Relaxed structures: P63/mmc Na3P(0001) on P63/mmc MoTe2(0001)

4 cells of Na3P(0001) on 7 of MoTe2(0001), with [2-1-10] along [5-4-10]; the film is strained by −4.2% and −4.2% in the plane and +0.8% along its normal. The learned potential PET-MAD placed the film on the substrate, for up to three pairs of terminations. DFT then relaxed up to 6 Å on each side of the interface, with the rest of the substrate held and the rest of the film rigid, and the same atoms of each slab alone.

The interface (28 Mo, 72 Na, 24 P and 56 Te atoms), relaxed in r2SCAN+rVV10:
180
Lattice="-1.7729 9.2123 0 -7.0916 -6.1415 0 0 0 67.2" pbc="T T F"
Te -7.097 -2.047 7.341
Te -3.551 -2.047 7.341
Te -5.324 1.024 7.341
Te -1.778 1.024 7.341
Te -7.097 4.094 7.341
Te -3.551 4.094 7.341
Te -1.778 7.165 7.341
Mo -7.099 -4.094 9.131
Mo -5.326 -1.023 9.131
Mo -1.78 -1.023 9.131
Mo -7.099 2.048 9.131
Mo -3.553 2.048 9.131
Mo -5.326 5.119 9.131
Mo -1.78 5.119 9.131
Te -7.098 -2.047 10.925
Te -3.552 -2.047 10.925
Te -5.325 1.023 10.925
Te -1.779 1.023 10.925
Te -7.098 4.094 10.925
Te -3.552 4.094 10.925
Te -1.779 7.165 10.925
Te -7.092 -4.094 14.402
Te -5.319 -1.024 14.402
Te -1.773 -1.024 14.402
Te -7.092 2.047 14.402
Te -3.546 2.047 14.402
Te -5.319 5.118 14.402
Te -1.773 5.118 14.402
Mo -7.092 -2.047 16.198
Mo -3.546 -2.047 16.198
Mo -5.319 1.024 16.198
Mo -1.773 1.024 16.198
Mo -7.092 4.094 16.198
Mo -3.546 4.094 16.198
Mo -1.773 7.165 16.198
Te -7.092 -4.094 17.993
Te -5.319 -1.024 17.993
Te -1.773 -1.024 17.993
Te -7.092 2.047 17.993
Te -3.546 2.047 17.993
Te -5.319 5.118 17.993
Te -1.773 5.118 17.993
Te -7.092 -2.047 21.522
Te -3.546 -2.047 21.522
Te -5.319 1.024 21.522
Te -1.773 1.024 21.522
Te -7.092 4.094 21.522
Te -3.546 4.094 21.522
Te -1.773 7.165 21.522
Mo -7.092 -4.094 23.317
Mo -5.319 -1.024 23.317
Mo -1.773 -1.024 23.317
Mo -7.092 2.047 23.317
Mo -3.546 2.047 23.317
Mo -5.319 5.118 23.317
Mo -1.773 5.118 23.317
Te -7.092 -2.047 25.113
Te -3.546 -2.047 25.113
Te -5.319 1.024 25.113
Te -1.773 1.024 25.113
Te -7.092 4.094 25.113
Te -3.546 4.094 25.113
Te -1.773 7.165 25.113
Te -7.09 -4.09 28.574
Te -5.318 -1.029 28.568
Te -1.764 -1.021 28.57
Te -7.091 2.046 28.576
Te -3.548 2.052 28.569
Te -5.313 5.118 28.575
Te -1.77 5.118 28.589
Mo -7.082 -2.051 30.377
Mo -3.538 -2.041 30.362
Mo -5.314 1.012 30.362
Mo -1.779 1.027 30.362
Mo -7.09 4.097 30.37
Mo -3.549 4.089 30.377
Mo -1.772 7.17 30.377
Te -7.071 2.054 32.149
Te -7.094 -4.111 32.151
Te -5.306 -1.026 32.16
Te -1.773 -1.011 32.158
Te -3.552 2.04 32.158
Te -5.33 5.132 32.151
Te -1.77 5.118 32.165
Na -3.55 0.011 34.901
Na -3.903 4.693 34.946
Na -7.401 -2.667 34.958
Na -8.163 1.063 34.954
Na -4.448 -2.615 36.065
Na -0.831 0.519 36.073
Na -5.367 2.094 36.078
P -6.214 -0.506 36.504
P -2.652 2.566 36.501
P -3.544 7.154 36.503
P -7.098 4.1 36.576
Na -1.771 5.119 37.168
Na -6.964 -3.187 37.936
Na -3.546 0.004 37.876
Na -7.922 1.71 37.93
Na -4.61 4.599 37.929
Na -6.171 -0.492 39.417
Na -2.673 2.533 39.415
Na -3.569 7.199 39.416
Na -7.093 4.099 39.496
P -7.092 -3.062 40.926
Na -4.434 -2.55 40.925
P -3.546 0.009 40.926
Na -0.888 0.521 40.925
P -7.979 1.544 40.926
Na -5.32 2.056 40.925
P -4.433 4.615 40.926
Na -1.774 5.127 40.925
Na -6.207 -0.502 42.391
Na -2.661 2.569 42.391
Na -7.093 4.104 42.391
Na -3.548 7.175 42.391
Na -7.094 -3.063 43.859
Na -3.548 0.008 43.859
Na -7.981 1.544 43.859
Na -4.435 4.614 43.859
Na -4.436 -2.55 45.325
P -6.207 -0.503 45.327
Na -0.89 0.52 45.325
Na -5.322 2.056 45.325
P -2.662 2.568 45.327
P -7.094 4.104 45.327
Na -1.776 5.127 45.325
P -3.548 7.174 45.327
Na -7.095 -3.063 46.792
Na -3.549 0.008 46.792
Na -7.982 1.544 46.792
Na -4.436 4.614 46.792
Na -6.208 -0.503 48.261
Na -2.662 2.568 48.261
Na -7.094 4.103 48.261
Na -3.549 7.174 48.261
P -7.092 -3.062 49.729
Na -4.434 -2.55 49.728
P -3.546 0.009 49.729
Na -0.888 0.521 49.728
P -7.979 1.544 49.729
Na -5.32 2.056 49.728
P -4.433 4.615 49.729
Na -1.774 5.127 49.728
Na -6.207 -0.502 51.194
Na -2.661 2.569 51.194
Na -7.093 4.104 51.194
Na -3.548 7.175 51.194
Na -7.094 -3.063 52.663
Na -3.548 0.008 52.663
Na -7.981 1.544 52.663
Na -4.435 4.614 52.663
Na -4.436 -2.55 54.128
P -6.207 -0.503 54.13
Na -0.89 0.52 54.128
Na -5.322 2.056 54.128
P -2.662 2.568 54.13
P -7.094 4.104 54.13
Na -1.776 5.127 54.128
P -3.548 7.174 54.13
Na -7.089 -3.062 55.584
Na -3.543 0.008 55.584
Na -7.975 1.544 55.584
Na -4.429 4.615 55.584
Na -6.203 -0.503 57.019
Na -2.657 2.568 57.019
Na -7.09 4.103 57.019
Na -3.544 7.174 57.019
Na -4.434 -2.549 58.414
Na -0.889 0.521 58.414
Na -5.321 2.057 58.414
Na -1.775 5.128 58.414
P -7.093 -3.061 58.498
P -3.547 0.01 58.498
P -7.979 1.545 58.498
P -4.434 4.616 58.498
Na -6.207 -0.499 59.963
Na -2.662 2.572 59.963
Na -7.094 4.107 59.963
Na -3.548 7.178 59.963

The strained slab of P63/mmc Na3P(0001) alone (72 Na and 24 P atoms), relaxed in r2SCAN+rVV10:
96
Lattice="-1.7729 9.2123 0 -7.0916 -6.1415 0 0 0 38.4" pbc="T T F"
Na -3.552 0.018 6.749
Na -7.123 -3.037 6.753
Na -8.008 1.536 6.752
Na -4.421 4.635 6.752
Na -4.446 -2.537 8.21
P -6.219 -0.49 8.174
Na -0.899 0.535 8.227
Na -5.332 2.07 8.197
P -2.673 2.581 8.174
P -7.105 4.116 8.175
P -3.559 7.187 8.174
Na -1.786 5.141 8.283
Na -7.092 -3.061 9.679
Na -3.566 0.022 9.677
Na -7.979 1.571 9.679
Na -4.466 4.619 9.679
Na -6.219 -0.491 11.117
Na -2.673 2.58 11.115
Na -7.105 4.115 11.123
Na -3.559 7.186 11.114
P -7.105 -3.051 12.604
Na -4.447 -2.539 12.603
P -3.559 0.019 12.604
Na -0.901 0.532 12.603
P -7.992 1.555 12.604
Na -5.333 2.067 12.603
P -4.446 4.626 12.604
Na -1.787 5.138 12.603
Na -6.22 -0.491 14.069
Na -2.674 2.579 14.069
Na -7.106 4.115 14.069
Na -3.561 7.186 14.069
Na -7.107 -3.052 15.537
Na -3.561 0.019 15.537
Na -7.994 1.554 15.537
Na -4.448 4.625 15.537
Na -4.449 -2.54 17.003
P -6.22 -0.492 17.004
Na -0.903 0.531 17.003
Na -5.335 2.067 17.003
P -2.675 2.579 17.004
P -7.107 4.114 17.004
Na -1.789 5.137 17.003
P -3.561 7.185 17.004
Na -7.108 -3.052 18.47
Na -3.562 0.019 18.47
Na -7.995 1.554 18.47
Na -4.449 4.625 18.47
Na -6.221 -0.492 19.939
Na -2.675 2.579 19.939
Na -7.107 4.114 19.939
Na -3.562 7.185 19.939
P -7.105 -3.051 21.407
Na -4.447 -2.539 21.406
P -3.559 0.019 21.407
Na -0.901 0.532 21.406
P -7.992 1.555 21.407
Na -5.333 2.067 21.406
P -4.446 4.626 21.407
Na -1.787 5.138 21.406
Na -6.22 -0.491 22.872
Na -2.674 2.579 22.872
Na -7.106 4.115 22.872
Na -3.561 7.186 22.872
Na -7.107 -3.052 24.34
Na -3.561 0.019 24.34
Na -7.994 1.554 24.34
Na -4.448 4.625 24.34
Na -4.449 -2.54 25.806
P -6.22 -0.492 25.808
Na -0.903 0.531 25.806
Na -5.335 2.067 25.806
P -2.675 2.579 25.808
P -7.107 4.114 25.808
Na -1.789 5.137 25.806
P -3.561 7.185 25.808
Na -7.102 -3.052 27.262
Na -3.556 0.019 27.262
Na -7.988 1.555 27.262
Na -4.442 4.625 27.262
Na -6.216 -0.492 28.697
Na -2.67 2.579 28.697
Na -7.103 4.114 28.697
Na -3.557 7.185 28.697
Na -4.447 -2.539 30.092
Na -0.902 0.532 30.092
Na -5.334 2.068 30.092
Na -1.788 5.138 30.092
P -7.106 -3.05 30.176
P -3.56 0.021 30.176
P -7.992 1.556 30.176
P -4.447 4.627 30.176
Na -6.22 -0.488 31.641
Na -2.675 2.583 31.641
Na -7.107 4.118 31.641
Na -3.561 7.189 31.641
